Relaxed point defects in ScZr4N4 (I4/m)

Each is one defect in a periodic cell, named by the atoms that it adds and removes. Nearby atoms may have rearranged, and its site needn't be the most stable one. Unless it was free, the lattice is the bulk crystal's, which may come from another functional.

O in place of one N atom (N31OSc8Zr32), relaxed in r2SCAN:
72
Lattice="-7.264 7.264 0 7.264 0 9.1443 14.528 14.528 18.2886" pbc="T T T"
N -1.451 4.354 2.29
Zr -4.995 8.072 2.287
Zr 1.37 2.832 4.569
N 0.729 5.095 4.577
N -2.165 6.552 4.572
Sc 0.002 7.271 4.58
Zr -2.827 8.635 4.574
N 4.358 1.46 6.855
Sc 3.64 3.637 6.866
Zr 0.804 4.999 6.853
N 2.909 5.812 6.854
Zr 2.268 8.072 6.86
Zr -0.796 9.533 6.865
N -1.451 11.618 6.856
N 6.542 2.171 9.146
Zr 5.838 4.421 9.146
Zr 2.841 5.902 9.146
N 5.108 6.553 9.146
N 2.165 7.992 9.146
Zr 4.44 8.631 9.146
Zr 1.375 10.066 9.145
O 0.725 12.363 9.146
N 8.731 2.92 11.422
Zr 5.009 6.458 11.43
N 4.36 8.725 11.432
Zr 6.468 9.531 11.431
Sc 3.632 10.901 11.428
N 5.807 11.614 11.43
N 2.902 13.064 11.425
Zr 2.265 15.329 11.43
Zr 8.061 5.005 11.482
Zr 10.105 5.899 13.715
N 9.442 7.984 13.717
N 6.542 9.437 13.717
Zr 8.634 10.096 13.722
Zr 5.895 11.701 13.718
N 7.993 12.359 13.714
N 5.099 13.816 13.719
Zr 4.437 15.899 13.717
Zr 12.273 6.458 16.006
N 11.624 8.725 16.003
N 8.73 10.184 16.014
Sc 10.896 10.901 16.008
Zr 8.061 12.269 15.953
N 10.166 13.065 16.011
Zr 9.529 15.329 16.005
Zr 6.468 16.795 16.005
N 5.807 18.878 16.005
Sc 14.527 7.275 18.29
N 13.811 9.435 18.29
Zr 13.17 11.694 18.29
Zr 10.153 13.18 18.29
N 12.362 13.807 18.29
Sc 14.522 14.525 18.29
N 9.43 15.244 18.29
Zr 11.696 15.899 18.29
Zr 8.637 17.355 18.29
N 7.995 19.621 18.29
N 15.996 10.179 20.577
Zr 15.332 12.263 20.582
Zr 12.265 13.724 20.576
N 11.622 15.988 20.58
Zr 13.732 16.797 20.571
Sc 10.904 18.165 20.57
N 10.172 20.34 20.581
Zr 17.369 13.163 22.864
Sc 14.53 14.535 22.855
N 16.706 15.248 22.862
N 13.806 16.701 22.863
Zr 13.159 18.965 22.862
Zr 19.529 13.724 25.148
N 15.996 17.443 25.147

One Zr vacancy (N32Sc8Zr31), relaxed in r2SCAN:
71
Lattice="-7.264 7.264 0 7.264 0 9.1443 14.528 14.528 18.2886" pbc="T T T"
Zr -5.01 8.098 2.244
N -1.437 4.34 2.273
Zr 1.361 2.818 4.611
N 0.727 5.09 4.567
N -2.168 6.543 4.571
Zr -2.829 8.624 4.574
N 4.374 1.467 6.867
Sc 3.649 3.625 6.859
Zr 0.807 4.998 6.872
N 2.913 5.806 6.868
Zr 2.254 8.098 6.9
Zr -0.765 9.527 6.919
N -1.437 11.604 6.871
N 6.455 2.17 9.144
Zr 5.98 4.409 9.144
Zr 2.857 5.834 9.144
N 5.102 6.543 9.144
Sc 0.052 7.342 9.144
N 2.232 7.904 9.144
Zr 4.411 8.616 9.144
N 0.714 12.469 9.144
Zr 8.078 4.951 11.403
Zr 4.996 6.45 11.422
N 4.326 8.738 11.415
Zr 6.438 9.538 11.422
Sc 3.602 10.887 11.403
N 5.792 11.623 11.433
N 2.907 13.049 11.417
Zr 2.272 15.339 11.429
N 8.744 2.92 11.522
Zr 10.087 5.906 13.722
Sc 7.261 7.265 13.71
N 9.426 7.986 13.728
N 6.553 9.431 13.722
Zr 8.625 10.082 13.677
Zr 5.905 11.694 13.724
N 7.991 12.354 13.722
N 5.096 13.807 13.717
Sc 7.261 14.529 13.723
Zr 4.435 15.888 13.715
N 8.744 10.184 15.911
Zr 12.26 6.45 16.011
N 11.59 8.738 16.018
Sc 10.866 10.887 16.03
Zr 8.078 12.215 16.03
N 10.171 13.049 16.016
Zr 9.536 15.339 16.004
Zr 6.438 16.802 16.01
N 5.792 18.887 16
Sc 14.51 7.307 18.289
N 13.803 9.445 18.289
Zr 13.148 11.702 18.289
Zr 10.057 13.166 18.289
N 12.36 13.825 18.289
N 9.411 15.233 18.289
Zr 11.671 15.88 18.289
Zr 8.63 17.36 18.289
N 7.991 19.642 18.289
Zr 13.763 16.791 20.513
N 15.985 10.18 20.56
Zr 15.335 12.262 20.561
Zr 12.257 13.721 20.564
N 11.638 15.995 20.566
Sc 10.913 18.153 20.574
N 10.177 20.334 20.565
N 16.69 15.25 22.85
Zr 17.351 13.17 22.855
N 13.817 16.695 22.855
Zr 13.169 18.958 22.853
Zr 19.521 13.721 25.158
N 15.985 17.444 25.162

One Sc vacancy (N32Sc7Zr32), relaxed in r2SCAN:
71
Lattice="-7.264 7.264 0 7.264 0 9.1443 14.528 14.528 18.2886" pbc="T T T"
N -1.47 4.342 2.288
Zr -5.005 8.071 2.257
Zr 1.361 2.823 4.572
N 0.718 5.093 4.569
N -2.171 6.546 4.569
Sc 0 7.264 4.585
Zr -2.823 8.625 4.573
N 4.374 1.443 6.87
Sc 3.632 3.632 6.855
Zr 0.807 5.005 6.888
N 2.89 5.821 6.87
Zr 2.259 8.071 6.888
Zr -0.807 9.523 6.888
N -1.47 11.606 6.856
N 6.488 2.265 9.144
Zr 5.874 4.481 9.144
Zr 2.791 5.941 9.144
N 5.078 6.572 9.144
Sc 7.264 7.264 9.144
N 2.265 8.04 9.144
Zr 4.481 8.654 9.144
Zr 1.323 10.055 9.144
N 0.692 12.342 9.144
N 8.707 2.89 11.418
Zr 8.061 4.991 11.422
Zr 4.991 6.467 11.422
N 4.342 8.734 11.432
Zr 6.467 9.537 11.422
Sc 3.632 10.896 11.434
N 5.821 11.638 11.418
N 2.922 13.058 11.432
Zr 2.273 15.325 11.422
Zr 10.087 5.903 13.717
N 9.435 7.982 13.714
N 6.546 9.435 13.714
Zr 8.625 10.087 13.717
Zr 5.903 11.705 13.716
N 7.982 12.357 13.719
N 5.093 13.81 13.719
Zr 4.441 15.889 13.716
Zr 12.255 6.467 16.011
N 11.606 8.734 16
N 8.707 10.154 16.015
Sc 10.896 10.896 15.999
Zr 8.061 12.255 16.011
N 10.186 13.058 16
Zr 9.537 15.325 16.011
Zr 6.467 16.801 16.011
N 5.821 18.902 16.015
N 13.836 9.45 18.289
Zr 13.205 11.737 18.289
Zr 10.047 13.138 18.289
N 12.263 13.752 18.289
N 9.45 15.22 18.289
Zr 11.737 15.851 18.289
Zr 8.654 17.311 18.289
N 8.04 19.527 18.289
Zr 15.335 12.269 20.545
Zr 12.269 13.721 20.545
Zr 13.721 16.787 20.545
N 15.998 10.186 20.577
N 11.638 15.971 20.563
Sc 10.896 18.16 20.578
N 10.154 20.349 20.563
Sc 14.528 14.528 22.848
Zr 17.351 13.167 22.86
N 16.699 15.246 22.864
N 13.81 16.699 22.864
Zr 13.167 18.969 22.861
N 15.998 17.45 25.145
Zr 19.533 13.721 25.176
